Relaxed structures from a DFT study of NH adsorbed on Al/Co-terminated CoAl(110)

They can include metastable forms and reference structures, such as a clean host or a free molecule. Learned potentials proposed many of the starting structures, and made any amorphous part.

A slab (Al32Co32HN), relaxed in rev-vdW-DF2 with the first 32 atoms held:
66
Lattice="9.8332 0 0 -3.2777 9.2708 0 0 0 22.5" pbc="T T F"
Al 0 0 6
Co 2.458 0 6
Al 4.917 0 6
Co 7.375 0 6
Co -0.819 2.318 6
Al 1.639 2.318 6
Co 4.097 2.318 6
Al 6.555 2.318 6
Al -1.639 4.635 6
Co 0.819 4.635 6
Al 3.278 4.635 6
Co 5.736 4.635 6
Co -2.458 6.953 6
Al 0 6.953 6
Co 2.458 6.953 6
Al 4.917 6.953 6
Co 0.819 1.159 8.007
Al 3.278 1.159 8.007
Co 5.736 1.159 8.007
Al 8.194 1.159 8.007
Al 0 3.477 8.007
Co 2.458 3.477 8.007
Al 4.917 3.477 8.007
Co 7.375 3.477 8.007
Co -0.819 5.794 8.007
Al 1.639 5.794 8.007
Co 4.097 5.794 8.007
Al 6.555 5.794 8.007
Al -1.639 8.112 8.007
Co 0.819 8.112 8.007
Al 3.278 8.112 8.007
Co 5.736 8.112 8.007
Co 2.458 0 10.003
Co 7.375 0 9.972
Al 9.827 0.013 10.033
Co -0.809 2.332 9.993
Al 1.656 2.324 10.004
Co 4.13 2.294 10.025
Al 6.57 2.316 10.032
Co 0.819 4.635 10
Al 3.277 4.617 10.004
Co 5.736 4.635 10.003
Al -1.639 4.653 10.004
Al -0.017 6.946 10.004
Co 2.448 6.938 9.992
Al 4.902 6.954 10.032
Co 7.342 6.976 10.024
Al 1.645 9.257 10.032
Co 0.88 1.204 11.925
Co 2.485 3.458 11.94
Co 7.398 3.548 11.925
Co 4.074 5.724 11.925
Co -0.846 5.813 11.939
Co 0.76 8.066 11.926
Co 5.803 1.113 11.978
Co 5.668 8.159 11.978
Al 3.319 1.141 12.145
Al 8.303 1.313 12.11
Al 4.947 3.444 12.146
Al 6.525 5.828 12.144
Al 3.168 7.958 12.108
Al -1.682 8.129 12.144
Al 0.029 3.518 12.161
Al 1.609 5.752 12.16
N 4.099 9.269 13.071
H 4.098 9.268 14.097

A slab (Al32Co32HN), relaxed in rev-vdW-DF2 with the first 32 atoms held:
66
Lattice="9.8332 0 0 -3.2777 9.2708 0 0 0 22.5" pbc="T T F"
Al 0 0 6
Co 2.458 0 6
Al 4.917 0 6
Co 7.375 0 6
Co -0.819 2.318 6
Al 1.639 2.318 6
Co 4.097 2.318 6
Al 6.555 2.318 6
Al -1.639 4.635 6
Co 0.819 4.635 6
Al 3.278 4.635 6
Co 5.736 4.635 6
Co -2.458 6.953 6
Al 0 6.953 6
Co 2.458 6.953 6
Al 4.917 6.953 6
Co 0.819 1.159 8.007
Al 3.278 1.159 8.007
Co 5.736 1.159 8.007
Al 8.194 1.159 8.007
Al 0 3.477 8.007
Co 2.458 3.477 8.007
Al 4.917 3.477 8.007
Co 7.375 3.477 8.007
Co -0.819 5.794 8.007
Al 1.639 5.794 8.007
Co 4.097 5.794 8.007
Al 6.555 5.794 8.007
Al -1.639 8.112 8.007
Co 0.819 8.112 8.007
Al 3.278 8.112 8.007
Co 5.736 8.112 8.007
Al 0.008 0.012 10.031
Co -0.803 2.336 10.029
Al 1.648 2.311 10.007
Co 4.104 2.32 10
Al 6.561 2.315 9.991
Co 0.807 4.614 10.028
Al 3.268 4.623 10.032
Co 5.724 4.637 9.998
Al 8.178 4.647 10.02
Al 0.004 6.949 9.99
Co 2.465 6.941 9.998
Al 4.918 6.951 10.019
Co 7.369 6.963 9.999
Co -0.821 9.263 10
Al 1.653 9.26 10.017
Co 4.11 9.268 9.998
Co 5.796 1.167 11.929
Co 7.318 3.443 11.92
Co 4.101 5.781 11.946
Co -0.805 5.86 11.92
Co 0.832 8.051 11.928
Co 5.75 8.113 11.947
Co 0.958 1.193 12.018
Co 2.472 3.332 12.017
Al 3.405 1.068 12.095
Al 8.236 1.158 12.123
Al 1.654 5.755 12.122
Al 6.572 5.783 12.125
Al 3.284 8.107 12.127
Al 4.899 3.46 12.157
Al -0.17 3.598 12.23
Al -1.63 8.132 12.159
N 1.11 2.69 13.204
H 1.284 2.568 14.204
